Relaxed structures: I41/amd Sn(110) on P21/m ZrS3(001)

7 cells of Sn(110) on 5 of ZrS3(001), with [1-1-3] along [1-10]; the film is strained by +1.9% and −0.2% in the plane and −0.4% along its normal. The learned potential PET-MAD placed the film on the substrate, for up to three pairs of terminations. DFT then relaxed up to 6 Å on each side of the interface, with the rest of the substrate held and the rest of the film rigid, and the same atoms of each slab alone.

The interface (S90Sn42Zr30), relaxed in r2SCAN+rVV10:
162
Lattice="3.6367 5.1429 0 -10.9101 10.2858 0 0 0 50.4" pbc="T T F"
S 0.903 1.978 6.846
S -2.727 5.057 6.839
S 0.91 5.057 6.839
S -6.37 7.121 6.846
S -2.734 7.121 6.846
S 0.903 7.121 6.846
S -10 10.2 6.839
S -6.364 10.2 6.839
S -2.727 10.2 6.839
S -6.37 12.264 6.846
Zr -0.911 0.946 8.414
Zr -4.548 6.089 8.414
Zr -0.911 6.089 8.414
Zr -8.184 11.232 8.414
Zr -4.548 11.232 8.414
S -0.909 3.518 9.327
S -8.183 8.661 9.327
S -4.546 8.661 9.327
S -0.909 8.661 9.327
S -8.183 13.804 9.327
S -6.365 6.085 10.279
S -2.728 6.085 10.279
S 0.908 6.085 10.279
S -10.002 11.228 10.279
S -6.365 11.228 10.279
Zr -2.728 3.515 11.19
Zr 0.909 3.515 11.19
Zr -6.364 8.658 11.19
Zr -2.728 8.658 11.19
Zr -6.364 13.801 11.19
S -0.909 2.474 12.75
S -4.546 7.617 12.75
S -0.909 7.617 12.75
S -8.183 12.76 12.75
S -4.546 12.76 12.75
S -4.546 4.537 12.77
S -0.909 4.537 12.77
S 2.728 4.537 12.77
S -8.183 9.68 12.77
S -4.546 9.68 12.77
S -2.728 3.149 15.809
S 0.909 3.149 15.809
S -6.364 6.229 15.79
S -2.728 6.229 15.79
S 0.909 6.229 15.79
S -6.364 8.292 15.809
S -2.728 8.292 15.809
S -10.001 11.371 15.79
S -6.364 11.371 15.79
S -6.364 13.435 15.809
Zr -0.909 2.108 17.369
Zr -4.546 7.251 17.369
Zr -0.909 7.251 17.369
Zr -8.183 12.394 17.369
Zr -4.546 12.394 17.369
S -4.546 4.681 18.266
S -0.909 4.681 18.266
S 2.728 4.681 18.266
S -8.183 9.824 18.266
S -4.546 9.824 18.266
S 0.909 2.108 19.239
S -6.364 7.251 19.239
S -2.727 7.251 19.239
S 0.909 7.251 19.239
S -6.364 12.394 19.239
Zr -2.728 4.681 20.136
Zr 0.909 4.681 20.136
Zr -10.001 9.823 20.136
Zr -6.364 9.823 20.136
Zr -2.728 9.823 20.136
S -0.909 3.64 21.696
S -4.546 5.703 21.716
S -0.909 5.703 21.716
S 2.728 5.703 21.716
S -8.183 8.783 21.696
S -4.546 8.783 21.696
S -0.909 8.783 21.696
S -8.183 10.846 21.716
S -4.546 10.846 21.716
S -8.183 13.925 21.696
S 0.909 2.251 24.736
S -6.364 7.394 24.736
S -2.727 7.394 24.736
S 0.909 7.394 24.736
S -6.364 12.537 24.736
S -2.728 4.315 24.756
S 0.909 4.315 24.756
S -10.001 9.458 24.756
S -6.364 9.458 24.756
S -2.728 9.458 24.756
Zr -0.909 3.274 26.316
Zr -8.183 8.417 26.316
Zr -4.546 8.417 26.316
Zr -0.909 8.417 26.316
Zr -8.183 13.56 26.316
S 2.691 5.849 27.227
S -8.183 10.99 27.2
S -4.505 10.986 27.222
S -4.518 5.828 27.257
S -0.933 5.857 27.261
S -2.705 3.278 28.169
S 0.907 3.279 28.182
S -6.359 8.403 28.182
S -2.749 8.405 28.166
S -6.364 13.556 28.177
Zr -10.019 10.997 29.045
Zr -6.335 10.968 29.04
Zr 0.865 5.884 29.132
Zr -2.673 10.942 29.139
Zr -2.738 5.839 29.195
S -0.915 7.335 30.544
S -4.547 4.344 30.569
S -0.898 4.584 30.622
S 2.72 4.772 30.595
S -8.186 9.932 30.588
S -8.173 12.002 30.628
S -4.544 12.025 30.625
S -0.907 1.734 30.704
S -4.547 7.036 30.651
S -4.538 9.912 30.66
Sn -1.177 5.842 32.942
Sn -4.312 5.669 33.124
Sn 1.453 2.736 33.431
Sn -6.346 13.632 33.497
Sn 1.622 7.04 33.645
Sn -6.848 9.242 33.555
Sn -3.726 10.114 33.629
Sn -3.349 7.683 35.272
Sn -9.011 10.731 35.328
Sn -0.64 4.027 35.403
Sn 2.476 4.783 35.423
Sn -0.39 8.53 35.378
Sn -5.918 11.461 35.474
Sn -6.437 7.108 35.576
Sn -2.407 5.664 37.371
Sn 0.672 6.441 37.404
Sn -4.875 9.322 37.395
Sn 0.151 1.989 37.462
Sn -8.197 8.672 37.484
Sn -1.85 10.128 37.5
Sn -7.628 13.032 37.505
Sn -2.386 3.478 39.529
Sn 0.731 4.212 39.529
Sn -4.983 7.151 39.529
Sn -1.866 7.886 39.529
Sn -10.698 10.09 39.529
Sn -7.581 10.825 39.529
Sn -4.464 11.559 39.529
Sn -1.094 1.639 41.623
Sn -3.692 5.312 41.623
Sn -0.575 6.047 41.623
Sn -6.29 8.985 41.623
Sn -3.173 9.72 41.623
Sn -8.887 12.659 41.623
Sn -5.77 13.394 41.623
Sn -0.818 3.838 43.602
Sn 2.3 4.572 43.602
Sn -6.532 6.777 43.602
Sn -3.415 7.511 43.602
Sn -0.298 8.246 43.602
Sn -9.13 10.45 43.602
Sn -6.013 11.185 43.602

The strained slab of I41/amd Sn(110) alone (Sn42), relaxed in r2SCAN+rVV10:
42
Lattice="3.6367 5.1429 0 -10.9101 10.2858 0 0 0 24" pbc="T T F"
Sn -1.713 1.864 6.872
Sn 1.405 2.597 6.871
Sn -4.31 5.537 6.871
Sn -1.192 6.271 6.87
Sn -6.908 9.21 6.87
Sn -3.791 9.945 6.872
Sn -6.387 13.616 6.87
Sn -0.7 4.048 8.792
Sn 2.418 4.781 8.79
Sn -6.415 6.987 8.791
Sn -3.297 7.72 8.791
Sn -0.181 8.456 8.791
Sn -9.013 10.659 8.79
Sn -5.896 11.394 8.792
Sn 0.087 2.047 10.971
Sn -2.511 5.721 10.971
Sn 0.607 6.456 10.971
Sn -8.225 8.659 10.971
Sn -5.108 9.394 10.971
Sn -1.991 10.129 10.971
Sn -7.706 13.068 10.971
Sn -2.3 3.479 13.009
Sn 0.817 4.213 13.009
Sn -4.898 7.152 13.009
Sn -1.781 7.887 13.009
Sn -10.613 10.091 13.009
Sn -7.496 10.825 13.009
Sn -4.378 11.56 13.009
Sn -1.009 1.639 15.103
Sn -3.607 5.313 15.103
Sn -0.489 6.048 15.103
Sn -6.204 8.986 15.103
Sn -3.087 9.721 15.103
Sn -8.802 12.66 15.103
Sn -5.685 13.395 15.103
Sn -0.732 3.839 17.083
Sn 2.385 4.573 17.083
Sn -6.447 6.777 17.083
Sn -3.33 7.512 17.083
Sn -0.213 8.247 17.083
Sn -9.045 10.451 17.083
Sn -5.927 11.186 17.083
